Relaxed point defects in SnCaSe2 (I41/amd)

Each is one defect in a periodic cell, named by the atoms that it adds and removes. Nearby atoms may have rearranged, and its site needn't be the most stable one. Unless it was free, the lattice is the bulk crystal's, which may come from another functional.

One interstitial Se atom (Ca24Se49Sn24, charge -1, atomic moments summing to 0.7 μB), loosely relaxed in r2SCAN+rVV10:
97
Lattice="0 11.9159 0 11.9159 5.9579 0 2.979 -2.979 -17.8999" pbc="T T T"
Sn 14.842 2.983 -17.865
Ca 11.907 5.93 -17.895
Ca 5.935 5.99 -17.873
Se 5.994 3.022 -17.85
Se 11.837 3.018 -17.805
Se 5.755 8.953 -17.783
Se 10.621 9.985 -16.665
Sn 9.028 11.829 -15.015
Sn 2.995 0.012 -14.916
Se 5.993 -0.017 -14.949
Se 8.925 2.864 -14.925
Se 2.964 2.996 -14.905
Ca 5.963 2.953 -14.898
Se 5.969 5.924 -14.9
Sn 2.953 5.988 -14.857
Se 11.944 5.993 -14.893
Se 2.939 8.973 -14.871
Ca 11.892 3.033 -14.842
Sn 8.888 5.957 -14.843
Ca 5.882 8.915 -14.833
Se 12.076 12.089 -14.726
Ca 11.971 8.881 -14.605
Se 8.713 8.696 -14.541
Sn 8.933 2.925 -11.981
Se 8.946 11.846 -12.022
Ca 5.975 11.898 -12.007
Se 2.977 0.009 -11.922
Sn 2.984 2.981 -11.918
Se 5.959 2.96 -11.938
Se 11.9 3.002 -11.872
Ca 5.968 5.939 -11.944
Se 8.938 5.87 -11.886
Ca 11.911 5.948 -11.907
Se 2.996 5.962 -11.905
Sn 2.945 8.94 -11.92
Se 5.89 8.921 -11.865
Sn 8.841 8.896 -11.854
Ca 11.92 11.935 -11.886
Se 11.907 8.93 -11.776
Se 5.958 11.909 -9.088
Sn 2.987 -0.001 -8.967
Ca 5.961 2.966 -8.969
Se 5.969 5.947 -9.007
Se 11.927 5.957 -8.966
Sn 8.926 11.891 -9.021
Se 11.936 11.92 -8.974
Se 8.932 2.941 -8.906
Se 2.974 2.974 -8.883
Sn 2.988 5.963 -8.941
Sn 8.936 5.959 -8.934
Se 2.975 8.934 -8.867
Ca 5.96 8.93 -8.923
Ca 11.895 8.933 -8.867
Ca 11.907 14.898 -8.924
Se 8.928 8.891 -8.765
Se 8.94 11.919 -6.139
Se 5.955 2.994 -6.011
Se 2.983 5.969 -5.959
Sn 5.973 5.977 -5.951
Se 5.948 8.949 -5.961
Sn 5.987 11.928 -6.025
Sn 11.934 11.927 -5.963
Ca 8.935 14.888 -5.969
Se 11.919 14.904 -5.954
Se 2.982 0.009 -5.942
Ca 2.978 2.987 -5.946
Se 8.942 5.944 -5.927
Sn 11.926 5.965 -5.924
Ca 2.979 8.947 -5.926
Ca 8.933 8.929 -5.902
Se 11.921 8.944 -5.925
Sn 8.99 11.919 -3.165
Se 6.049 11.962 -3.16
Ca 5.95 3.039 -3.064
Se 2.959 2.993 -3.004
Sn 2.99 5.979 -2.982
Se 6.016 6.025 -3.025
Sn 8.914 5.973 -2.992
Se 11.96 5.972 -2.961
Se 8.934 8.878 -2.988
Se 2.979 8.959 -2.964
Ca 5.965 8.985 -2.999
Ca 11.912 8.957 -2.976
Sn 2.947 11.944 -3.018
Se 12.025 11.937 -3.023
Se 8.937 14.86 -3.025
Ca 11.917 14.906 -2.989
Se 9.285 11.702 -0.473
Sn 5.703 11.932 -0.261
Se 5.804 3.323 -0.226
Ca 8.932 15.007 -0.069
Ca 2.95 3.007 -0.015
Sn 0.082 5.977 -0.013
Sn 5.91 6.044 -0.006
Se 11.914 8.904 -0.03
Se 5.943 9.126 -0.039
Se 11.895 14.879 -0.043

One interstitial Ca atom (Ca25Se48Sn24, charge +2), loosely relaxed in r2SCAN+rVV10:
97
Lattice="0 11.9159 0 11.9159 5.9579 0 2.979 -2.979 -17.8999" pbc="T T T"
Sn 3.025 2.998 -17.867
Ca 11.949 6.026 -17.879
Se 6.026 2.973 -17.823
Se 11.974 3.071 -17.821
Se 5.97 8.923 -17.847
Se 12.022 9.005 -17.761
Ca 10 10.444 -16.392
Sn 2.944 -0.038 -14.873
Se 5.952 0.012 -14.86
Se 3.065 2.949 -14.885
Ca 11.941 2.932 -14.869
Ca 5.972 2.999 -14.865
Sn 3.014 5.941 -14.894
Se 11.95 5.892 -14.886
Se 6.016 5.951 -14.909
Se 2.994 8.901 -14.906
Ca 5.973 8.912 -14.856
Se 11.995 11.862 -14.924
Se 8.928 2.917 -14.839
Sn 8.923 5.947 -14.813
Ca 12.152 8.753 -14.68
Se 8.938 8.687 -14.638
Sn 8.665 12.223 -14.472
Se 2.955 -0.022 -11.918
Ca 5.894 -0.01 -11.888
Sn 3.01 2.969 -11.865
Se 5.97 2.971 -11.898
Se 2.972 5.937 -11.945
Se 8.931 5.95 -11.916
Ca 11.911 5.912 -11.903
Ca 5.944 5.952 -11.937
Sn 2.974 8.912 -11.92
Se 5.954 8.933 -11.898
Ca 11.923 11.887 -11.928
Se 11.905 14.863 -11.907
Sn 8.939 3.039 -11.805
Sn 8.932 8.911 -11.791
Se 11.919 8.908 -11.828
Se 8.892 11.935 -11.829
Sn 2.935 -0.009 -8.956
Se 11.907 5.939 -8.971
Se 5.955 5.95 -8.989
Se 5.96 11.907 -8.955
Se 11.908 11.901 -8.984
Se 8.939 2.95 -8.883
Se 2.976 2.966 -8.889
Ca 5.949 2.981 -8.947
Sn 2.962 5.958 -8.941
Sn 8.922 5.988 -8.881
Se 2.979 8.925 -8.901
Ca 5.953 8.916 -8.942
Ca 11.917 8.923 -8.88
Ca 11.927 14.871 -8.935
Se 8.935 8.906 -8.796
Sn 8.953 11.932 -8.807
Sn 5.919 11.897 -6.066
Se 5.962 2.968 -6.02
Se 2.985 5.952 -5.961
Sn 5.937 5.954 -5.991
Sn 11.897 5.951 -5.957
Ca 2.981 8.925 -5.954
Se 5.959 8.93 -6.001
Se 2.975 11.91 -5.976
Ca 8.95 14.897 -5.959
Se 11.924 14.89 -5.983
Ca 2.977 2.979 -5.947
Se 8.935 5.957 -5.947
Ca 8.945 8.933 -5.886
Se 11.92 8.931 -5.932
Se 8.941 11.914 -5.922
Sn 11.933 11.908 -5.934
Ca 5.969 3.002 -3.117
Ca 5.963 8.913 -3.078
Sn 2.896 11.924 -3.09
Se 2.985 2.972 -2.993
Sn 2.982 5.963 -3.008
Se 5.957 5.973 -2.985
Sn 8.924 5.998 -3.022
Se 11.9 5.966 -2.972
Se 2.996 8.937 -2.993
Ca 11.929 8.949 -2.984
Se 5.926 11.891 -3.039
Sn 8.976 11.929 -2.984
Se 11.91 11.922 -2.964
Se 8.97 14.912 -3.041
Ca 11.96 14.896 -3.045
Se 8.944 8.963 -2.94
Sn 5.678 11.616 -0.401
Se 5.974 3.236 -0.278
Ca 9.162 15.105 -0.188
Se 0.082 8.975 -0.08
Se 5.952 9.004 -0.133
Se 0.026 3.013 -0.027
Ca 3.012 3.002 -0.022
Sn 5.947 5.961 -0.043
Sn 11.902 5.994 -0.004
Ca 2.995 8.916 -0.011

One interstitial Ca atom (Ca25Se48Sn24, charge +1, atomic moments summing to 0.5 μB), loosely relaxed in r2SCAN+rVV10:
97
Lattice="0 11.9159 0 11.9159 5.9579 0 2.979 -2.979 -17.8999" pbc="T T T"
Sn 3.018 3.008 -17.861
Ca 11.955 6.037 -17.877
Se 6.041 2.989 -17.819
Se 11.996 3.076 -17.802
Se 5.989 8.936 -17.837
Se 12.025 9.022 -17.691
Ca 9.957 10.481 -16.357
Sn 2.96 -0.035 -14.866
Se 5.918 0.003 -14.888
Se 3.074 2.94 -14.871
Ca 11.949 2.936 -14.867
Ca 5.993 2.991 -14.868
Se 8.946 2.974 -14.917
Sn 3.01 5.945 -14.896
Se 6.019 5.949 -14.911
Se 11.957 5.893 -14.885
Se 3.004 8.891 -14.892
Ca 5.99 8.916 -14.851
Se 11.986 11.875 -14.907
Sn 8.939 5.951 -14.819
Ca 12.15 8.762 -14.68
Se 8.937 8.704 -14.602
Sn 8.623 12.281 -14.423
Se 2.966 5.935 -11.959
Se 2.964 -0.025 -11.922
Ca 5.914 -0.013 -11.919
Sn 3.01 2.965 -11.874
Se 5.969 2.968 -11.904
Ca 5.944 5.947 -11.946
Se 8.933 5.905 -11.924
Ca 11.91 5.905 -11.909
Sn 2.977 8.908 -11.928
Se 5.959 8.927 -11.892
Ca 11.911 11.879 -11.918
Se 11.91 14.855 -11.908
Sn 8.93 3 -11.845
Sn 8.939 8.91 -11.765
Se 11.927 8.901 -11.823
Se 8.906 11.871 -11.74
Sn 2.939 -0.014 -8.958
Ca 5.945 2.97 -8.957
Se 5.934 5.939 -9.012
Se 11.889 5.929 -8.978
Se 5.936 11.897 -8.982
Se 11.898 11.889 -8.972
Se 2.969 2.943 -8.881
Se 8.932 2.914 -8.896
Sn 2.958 5.953 -8.944
Sn 8.914 5.966 -8.898
Se 2.973 8.902 -8.894
Ca 5.952 8.905 -8.941
Ca 11.909 8.913 -8.879
Ca 11.917 14.859 -8.94
Se 8.93 8.867 -8.774
Sn 8.953 11.898 -8.825
Sn 5.937 11.897 -6.072
Se 5.964 2.967 -6.03
Se 2.985 5.952 -5.956
Sn 5.937 5.956 -5.987
Sn 11.897 5.951 -5.957
Ca 2.982 8.924 -5.954
Se 5.957 8.93 -6.001
Se 2.982 11.911 -5.97
Ca 8.953 14.884 -5.964
Se 11.927 14.888 -5.986
Ca 2.976 2.976 -5.947
Se 8.943 5.95 -5.936
Ca 8.943 8.93 -5.879
Se 11.92 8.928 -5.931
Se 8.949 11.912 -5.863
Sn 11.918 11.91 -5.926
Ca 5.969 3.015 -3.131
Ca 5.963 8.921 -3.082
Sn 2.895 11.929 -3.094
Se 5.908 11.902 -3.066
Se 2.984 2.98 -2.995
Sn 2.984 5.966 -3.007
Se 5.944 5.981 -3.024
Sn 8.919 5.997 -3.027
Se 11.891 5.974 -2.979
Se 2.993 8.945 -2.994
Ca 11.925 8.959 -2.983
Sn 8.969 11.936 -2.989
Se 11.907 11.929 -2.962
Se 8.97 14.918 -3.046
Ca 11.953 14.904 -3.05
Se 8.943 8.962 -2.941
Sn 5.705 11.638 -0.405
Se 5.991 3.254 -0.306
Ca 9.15 15.1 -0.181
Se 0.079 9.002 -0.097
Se 5.956 9.02 -0.141
Se 0.034 3.042 -0.042
Ca 3.03 3.014 -0.018
Sn 5.962 5.987 -0.044
Sn 11.909 6.004 -0.002
Ca 2.995 8.926 -0.007

One interstitial Sn atom (Ca24Se48Sn25, charge +4), relaxed in r2SCAN+rVV10:
97
Lattice="0 11.9159 0 11.9159 5.9579 0 2.979 -2.979 -17.8999" pbc="T T T"
Sn 3.04 3.024 -17.886
Ca 11.957 6.06 -17.886
Se 5.969 2.984 -17.827
Se 11.969 3.092 -17.833
Se 5.933 8.938 -17.814
Se 12.021 9.118 -17.729
Sn 9.812 10.37 -16.414
Se 12.069 11.83 -14.984
Sn 2.926 -0.031 -14.859
Se 5.934 -0.04 -14.874
Se 8.964 2.848 -14.878
Se 3.046 2.927 -14.921
Ca 11.975 2.915 -14.871
Ca 5.96 2.973 -14.862
Sn 3.027 5.931 -14.898
Se 6.063 5.918 -14.899
Se 11.953 5.886 -14.894
Se 3.006 8.885 -14.91
Sn 8.931 5.841 -14.774
Ca 5.963 8.87 -14.823
Ca 12.104 8.797 -14.707
Se 8.974 8.556 -14.591
Sn 8.602 12.168 -14.516
Se 2.987 5.903 -11.955
Se 2.962 -0.055 -11.925
Se 5.976 2.933 -11.908
Sn 2.999 2.962 -11.856
Ca 5.952 5.918 -11.92
Se 8.94 5.876 -11.905
Ca 11.922 5.893 -11.896
Sn 2.984 8.895 -11.899
Se 5.983 8.905 -11.886
Se 8.92 11.833 -11.9
Ca 5.895 11.87 -11.865
Ca 11.954 11.862 -11.939
Se 11.922 14.837 -11.913
Sn 8.96 3.004 -11.771
Se 11.923 8.888 -11.834
Sn 8.954 8.868 -11.73
Sn 2.941 -0.021 -8.955
Ca 5.952 2.966 -8.953
Se 5.95 5.935 -8.975
Se 11.9 5.926 -8.96
Se 11.888 11.886 -8.992
Se 2.985 2.945 -8.917
Se 8.95 2.958 -8.891
Sn 8.946 5.942 -8.859
Sn 2.985 5.954 -8.943
Se 2.989 8.905 -8.911
Ca 5.953 8.901 -8.93
Ca 11.929 8.911 -8.884
Se 5.952 11.89 -8.921
Ca 11.941 14.857 -8.932
Se 8.94 8.927 -8.822
Sn 8.979 11.899 -8.794
Sn 5.912 11.918 -6.071
Se 2.977 0.009 -5.981
Ca 2.979 2.993 -5.959
Se 5.969 2.986 -6.032
Ca 8.96 2.997 -5.951
Se 2.994 5.965 -5.973
Sn 5.946 5.967 -6.005
Se 8.941 5.975 -5.964
Sn 11.902 5.963 -5.966
Ca 2.983 8.937 -5.953
Se 5.967 8.956 -5.988
Sn 11.954 11.924 -5.953
Se 11.927 14.904 -5.979
Se 11.925 8.945 -5.939
Ca 8.952 8.951 -5.884
Se 8.945 11.928 -5.927
Ca 5.977 3.039 -3.142
Ca 5.972 8.946 -3.063
Sn 2.862 11.95 -3.13
Se 2.992 2.998 -2.999
Sn 2.975 5.989 -3.048
Se 5.97 6.004 -2.979
Sn 8.916 6.014 -3.03
Se 11.901 5.99 -2.958
Se 3.006 8.964 -2.984
Ca 11.929 8.975 -2.991
Se 5.955 11.941 -2.994
Sn 8.993 11.97 -2.989
Se 11.938 11.95 -2.971
Se 8.968 14.937 -3.025
Ca 11.957 14.919 -3.038
Se 8.945 8.986 -2.931
Sn 5.555 11.697 -0.406
Se 5.99 3.308 -0.274
Sn 5.95 6.036 -0.069
Se 0.069 8.981 -0.057
Se 5.965 9.139 -0.059
Ca 9.122 15.093 -0.138
Se 0.027 3.027 -0.009
Ca 2.984 3.023 -0.044
Sn 11.864 6.034 -0.012
Ca 2.98 8.925 -0.011

One interstitial Sn atom (Ca24Se48Sn25, charge +2), loosely relaxed in r2SCAN+rVV10:
97
Lattice="0 11.9159 0 11.9159 5.9579 0 2.979 -2.979 -17.8999" pbc="T T T"
Se 6.019 2.996 -17.841
Se 11.966 3.028 -17.835
Se 5.982 8.94 -17.843
Sn 9.828 10.429 -16.404
Sn 2.936 -0.016 -14.898
Se 5.988 0.008 -14.88
Se 8.922 2.897 -14.887
Se 3.023 2.961 -14.92
Ca 5.948 2.996 -14.889
Ca 11.953 2.966 -14.882
Se 6.048 5.943 -14.915
Se 11.979 5.939 -14.913
Sn 3.01 5.959 -14.894
Se 2.996 8.917 -14.921
Ca 5.95 8.906 -14.851
Se 12.086 11.935 -14.896
Sn 8.923 5.897 -14.811
Ca 12.072 8.856 -14.794
Se 8.882 8.616 -14.602
Sn 8.678 12.213 -14.52
Se 2.963 -0.011 -11.935
Ca 5.903 -0.013 -11.904
Sn 2.997 2.978 -11.907
Se 5.976 2.966 -11.923
Se 2.998 5.947 -11.944
Ca 5.964 5.95 -11.945
Se 8.947 5.908 -11.922
Ca 11.922 5.935 -11.931
Sn 2.975 8.92 -11.928
Se 5.955 8.934 -11.897
Se 11.921 8.921 -11.889
Se 8.912 11.886 -11.886
Ca 11.952 11.899 -11.944
Se 11.911 14.88 -11.917
Sn 8.947 3.036 -11.804
Sn 8.931 8.898 -11.768
Sn 2.942 -0.003 -8.972
Ca 5.951 2.983 -8.964
Se 11.918 5.946 -8.993
Sn 2.975 5.962 -8.956
Se 5.969 5.953 -9.003
Se 5.97 11.909 -8.966
Se 11.918 11.905 -9.003
Se 2.976 2.968 -8.913
Se 8.945 2.95 -8.894
Sn 8.937 5.97 -8.883
Se 2.984 8.928 -8.913
Ca 5.956 8.919 -8.946
Ca 11.921 8.926 -8.923
Ca 11.935 14.879 -8.947
Se 8.941 8.903 -8.8
Sn 8.957 11.919 -8.823
Sn 5.927 11.904 -6.074
Se 2.983 0 -5.983
Ca 2.976 2.983 -5.967
Se 5.964 2.974 -6.037
Se 8.942 5.948 -5.958
Se 2.989 5.957 -5.976
Sn 5.943 5.966 -6.006
Sn 11.9 5.952 -5.973
Ca 2.978 8.931 -5.964
Se 5.958 8.938 -6.005
Se 11.921 8.932 -5.962
Se 8.947 11.914 -5.985
Sn 11.932 11.911 -5.963
Ca 8.953 14.89 -5.953
Se 11.922 14.89 -5.991
Ca 8.946 8.928 -5.896
Ca 5.969 3.019 -3.144
Ca 5.965 8.927 -3.082
Sn 2.885 11.931 -3.107
Se 2.98 2.98 -3.016
Sn 2.981 5.968 -3.036
Se 5.964 5.99 -3.019
Sn 8.922 5.966 -3.012
Se 11.904 5.96 -2.988
Se 2.994 8.945 -2.998
Se 8.94 8.944 -2.958
Ca 11.926 8.94 -3.007
Se 5.95 11.918 -3.041
Sn 8.999 11.906 -2.973
Se 11.932 11.916 -3
Se 8.958 14.898 -3.014
Ca 11.942 14.894 -3.046
Sn 5.669 11.662 -0.397
Se 5.912 3.32 -0.305
Sn 5.904 6.024 -0.074
Se 0.044 8.946 -0.083
Se 5.953 9.058 -0.11
Ca 9.085 15.001 -0.099
Se 0.026 2.978 -0.048
Ca 2.977 3.02 -0.047
Sn 0.031 5.962 -0.016
Sn 11.871 5.966 -0.016
Ca 2.968 8.929 -0.015
Ca 8.985 8.972 -0.001
Se 9.095 11.931 -0.004

One interstitial Sn atom (Ca24Se48Sn25, charge +3, atomic moments summing to 0.7 μB), relaxed in r2SCAN+rVV10:
97
Lattice="0 11.9159 0 11.9159 5.9579 0 2.979 -2.979 -17.8999" pbc="T T T"
Sn 3.03 3.013 -17.888
Ca 11.961 6.036 -17.882
Se 5.994 2.989 -17.826
Se 11.965 3.071 -17.825
Se 5.949 8.939 -17.82
Se 12.044 9.05 -17.794
Sn 9.805 10.371 -16.42
Sn 2.936 -0.028 -14.873
Se 5.97 -0.025 -14.873
Se 3.036 2.94 -14.911
Se 8.946 2.868 -14.871
Ca 11.967 2.938 -14.868
Ca 5.956 2.975 -14.864
Sn 3.017 5.941 -14.889
Se 6.055 5.925 -14.899
Se 11.968 5.909 -14.894
Se 3.004 8.899 -14.907
Se 12.07 11.875 -14.934
Sn 8.928 5.86 -14.786
Ca 5.961 8.882 -14.826
Ca 12.089 8.824 -14.734
Se 8.936 8.572 -14.581
Sn 8.658 12.18 -14.505
Se 2.967 -0.042 -11.92
Se 5.978 2.94 -11.903
Sn 2.999 2.964 -11.873
Se 2.991 5.916 -11.94
Ca 5.956 5.924 -11.926
Se 8.944 5.874 -11.905
Ca 11.925 5.906 -11.908
Sn 2.982 8.902 -11.908
Se 5.971 8.91 -11.882
Se 8.919 11.841 -11.873
Ca 5.904 11.877 -11.881
Ca 11.954 11.873 -11.931
Se 11.92 14.85 -11.908
Sn 8.956 3.01 -11.78
Se 11.925 8.897 -11.844
Sn 8.945 8.877 -11.737
Sn 2.943 -0.017 -8.962
Ca 5.952 2.97 -8.952
Se 5.958 5.938 -8.983
Se 11.906 5.931 -8.969
Se 11.905 11.892 -8.987
Se 2.983 2.95 -8.904
Se 8.948 2.953 -8.884
Sn 2.982 5.955 -8.946
Sn 8.942 5.951 -8.862
Se 2.987 8.91 -8.902
Ca 5.954 8.903 -8.931
Ca 11.926 8.915 -8.89
Se 5.961 11.895 -8.939
Ca 11.939 14.863 -8.933
Se 8.941 8.913 -8.797
Sn 8.975 11.905 -8.803
Sn 5.921 11.911 -6.069
Se 2.979 0.006 -5.976
Ca 2.978 2.992 -5.954
Se 5.967 2.983 -6.029
Se 2.993 5.964 -5.967
Sn 5.945 5.969 -6.004
Se 8.941 5.965 -5.951
Sn 11.9 5.96 -5.966
Ca 2.983 8.935 -5.952
Se 5.964 8.95 -5.991
Se 11.928 14.901 -5.976
Ca 8.95 8.943 -5.881
Se 11.923 8.942 -5.94
Se 8.949 11.923 -5.941
Sn 11.946 11.92 -5.949
Ca 8.958 14.904 -5.945
Ca 5.975 3.039 -3.137
Ca 5.969 8.944 -3.07
Sn 2.873 11.948 -3.118
Se 2.991 2.994 -2.999
Sn 2.975 5.985 -3.035
Se 5.968 6.006 -2.992
Sn 8.921 5.998 -3.013
Se 11.906 5.982 -2.967
Se 2.998 8.96 -2.985
Ca 11.933 8.966 -2.99
Se 5.954 11.937 -3.022
Se 11.933 11.939 -2.979
Sn 8.994 11.953 -2.975
Se 8.963 14.928 -3.014
Ca 11.947 14.912 -3.029
Se 8.946 8.976 -2.936
Sn 5.591 11.671 -0.416
Se 5.96 3.325 -0.286
Sn 5.93 6.036 -0.064
Se 0.056 8.969 -0.061
Se 5.958 9.097 -0.08
Ca 9.099 15.057 -0.108
Se 0.028 3.008 -0.022
Ca 2.985 3.024 -0.037
Sn 11.864 6.007 -0.007
Ca 2.972 8.925 -0.005

One interstitial Sn atom (Ca24Se48Sn25, charge +1, atomic moments summing to 0.6 μB), loosely relaxed in r2SCAN+rVV10:
97
Lattice="0 11.9159 0 11.9159 5.9579 0 2.979 -2.979 -17.8999" pbc="T T T"
Se 6.01 3.026 -17.866
Se 11.97 3.004 -17.863
Se 12.032 8.928 -17.878
Se 6.025 8.973 -17.844
Sn 9.696 10.781 -16.129
Se 8.938 3.072 -15.097
Sn 2.915 0.001 -14.906
Se 5.866 0.009 -14.918
Se 2.995 2.954 -14.912
Ca 5.942 3.015 -14.916
Ca 11.943 2.975 -14.91
Se 11.944 5.946 -14.925
Sn 3.031 5.97 -14.907
Se 6.028 5.96 -14.931
Sn 8.935 5.952 -14.858
Se 2.994 8.913 -14.921
Ca 5.959 8.924 -14.869
Ca 11.996 8.882 -14.852
Se 12.095 11.957 -14.873
Se 8.888 8.712 -14.548
Sn 8.481 12.469 -14.286
Se 8.947 5.787 -11.958
Se 2.991 5.933 -11.958
Ca 5.963 5.929 -11.969
Se 2.968 -0.028 -11.941
Se 5.966 2.945 -11.945
Sn 2.978 2.961 -11.933
Sn 8.929 2.977 -11.854
Ca 11.921 5.912 -11.943
Sn 2.975 8.907 -11.942
Se 5.954 8.909 -11.901
Se 11.93 8.892 -11.9
Ca 5.918 11.879 -11.912
Ca 11.935 11.87 -11.931
Se 11.913 14.854 -11.935
Sn 8.937 8.849 -11.742
Se 8.94 11.676 -11.675
Sn 2.955 -0.015 -8.969
Ca 5.95 2.956 -8.988
Sn 2.989 5.944 -8.963
Se 5.974 5.925 -9.045
Se 11.921 5.92 -9.002
Se 5.974 11.885 -8.977
Se 11.931 11.88 -8.988
Ca 11.934 14.853 -8.961
Se 2.977 2.942 -8.91
Se 8.944 2.879 -8.932
Sn 8.938 5.943 -8.897
Se 2.986 8.902 -8.911
Ca 5.961 8.893 -8.949
Ca 11.922 8.899 -8.927
Se 8.944 8.833 -8.758
Sn 8.967 11.867 -8.816
Se 5.972 2.958 -6.059
Ca 2.982 2.972 -5.972
Se 2.992 5.948 -5.992
Se 8.955 5.917 -5.977
Sn 11.91 5.94 -5.966
Sn 5.949 5.963 -6.011
Ca 2.983 8.922 -5.967
Se 5.961 8.926 -6.002
Se 11.929 8.913 -5.961
Se 2.998 11.904 -5.977
Sn 5.942 11.899 -6.048
Sn 11.928 11.896 -5.956
Ca 8.958 14.863 -5.966
Se 11.926 14.872 -5.997
Ca 8.953 8.901 -5.881
Se 8.955 11.892 -5.907
Ca 5.975 3.031 -3.168
Se 5.971 6.007 -3.1
Ca 5.97 8.958 -3.072
Sn 2.94 11.932 -3.059
Se 2.986 2.99 -3.025
Sn 2.991 5.969 -3.033
Sn 8.94 5.951 -3.002
Se 11.92 5.96 -2.993
Se 8.95 8.939 -2.96
Ca 11.935 8.939 -3.006
Se 2.996 8.952 -3.005
Se 5.968 11.944 -3.028
Sn 8.995 11.901 -2.985
Se 11.939 11.916 -2.99
Se 8.963 14.898 -3.023
Ca 11.943 14.897 -3.042
Se 5.913 3.384 -0.35
Sn 5.866 11.783 -0.291
Se 0.029 2.993 -0.053
Ca 2.993 3.036 -0.055
Sn 5.921 6.086 -0.11
Se 0.039 8.962 -0.086
Se 5.973 9.111 -0.115
Ca 9.043 14.936 -0.088
Sn 11.912 5.959 -0.012
Ca 2.987 8.972 -0.027
Ca 8.982 8.958 -0.011
Sn 11.911 11.907 -0.023

Se in place of one Ca atom (Ca23Se49Sn24, charge +2), loosely relaxed in r2SCAN+rVV10:
96
Lattice="0 11.9159 0 11.9159 5.9579 0 2.979 -2.979 -17.8999" pbc="T T T"
Se 5.944 2.982 -17.875
Se 11.907 2.979 -17.855
Se 5.944 8.934 -17.861
Se 11.906 8.937 -17.859
Sn 2.975 0.022 -14.919
Se 5.952 -0.004 -14.927
Se 2.979 2.964 -14.928
Ca 5.961 2.975 -14.916
Se 8.938 2.967 -14.926
Ca 11.91 2.976 -14.896
Sn 2.984 5.931 -14.921
Se 5.956 5.953 -14.932
Sn 8.936 5.955 -14.919
Se 11.915 5.955 -14.924
Ca 5.962 8.932 -14.906
Se 8.936 8.926 -14.923
Ca 11.911 8.933 -14.907
Sn 8.937 11.915 -14.922
Se 11.916 11.912 -14.927
Se 2.979 8.923 -14.753
Ca 5.963 0.002 -11.968
Sn 2.983 2.967 -11.997
Sn 8.931 2.976 -11.985
Ca 5.963 5.951 -11.972
Ca 11.917 5.96 -11.962
Sn 2.979 8.916 -11.986
Sn 8.949 8.937 -11.994
Ca 11.92 11.913 -11.965
Se 2.979 -0.015 -11.893
Se 5.966 2.978 -11.94
Se 2.982 5.949 -11.907
Se 8.939 5.943 -11.93
Se 5.965 8.935 -11.943
Se 11.925 8.936 -11.932
Se 8.94 11.9 -11.935
Se 11.926 14.897 -11.923
Ca 5.982 2.975 -8.974
Se 5.962 5.956 -8.993
Sn 8.926 5.955 -8.955
Se 11.962 5.972 -8.971
Ca 6.001 8.933 -9.008
Ca 11.909 8.953 -8.962
Se 5.953 11.919 -8.989
Sn 8.934 11.919 -8.958
Se 11.962 11.921 -8.994
Ca 11.888 14.902 -8.959
Sn 2.985 0.083 -8.922
Se 2.985 2.98 -8.9
Se 8.949 2.986 -8.886
Sn 2.983 5.877 -8.924
Se 8.926 8.944 -8.867
Se 3 8.949 -8.655
Se 3.099 8.936 -6.232
Se 2.947 0.19 -5.98
Se 5.985 2.909 -5.983
Se 2.999 5.736 -6.019
Sn 11.954 5.929 -5.979
Se 8.91 5.965 -5.979
Se 5.625 8.827 -6.028
Se 11.921 9.022 -5.974
Se 8.913 11.905 -5.983
Sn 11.97 11.894 -5.952
Ca 8.97 14.885 -5.951
Se 12.134 14.998 -6.009
Ca 2.976 2.969 -5.903
Sn 5.894 5.924 -5.944
Ca 9.013 8.941 -5.944
Sn 5.899 11.991 -5.939
Se 2.979 3 -2.961
Ca 5.957 2.972 -2.989
Se 5.931 5.949 -3.026
Sn 2.974 5.981 -3.009
Sn 8.925 5.955 -2.989
Se 2.978 8.95 -3.035
Ca 5.901 8.932 -2.988
Se 8.897 8.937 -3.015
Ca 11.917 8.947 -2.99
Sn 2.982 11.878 -3
Se 5.941 11.912 -3.024
Sn 8.937 11.919 -2.992
Se 11.907 11.919 -3.019
Se 8.964 14.898 -3.007
Ca 11.96 14.9 -3.015
Se 11.903 5.964 -2.946
Se 5.962 2.985 -0.05
Se 5.956 8.944 -0.053
Ca 2.979 2.979 -0.001
Sn 11.918 5.949 -0.044
Sn 0.003 5.951 -0.017
Sn 5.956 5.953 0
Ca 2.981 8.939 -0.019
Ca 8.926 8.937 -0.007
Se 11.906 8.946 -0.035
Sn 5.962 11.918 0
Ca 8.938 14.896 -0.01
Se 11.919 14.914 -0.042
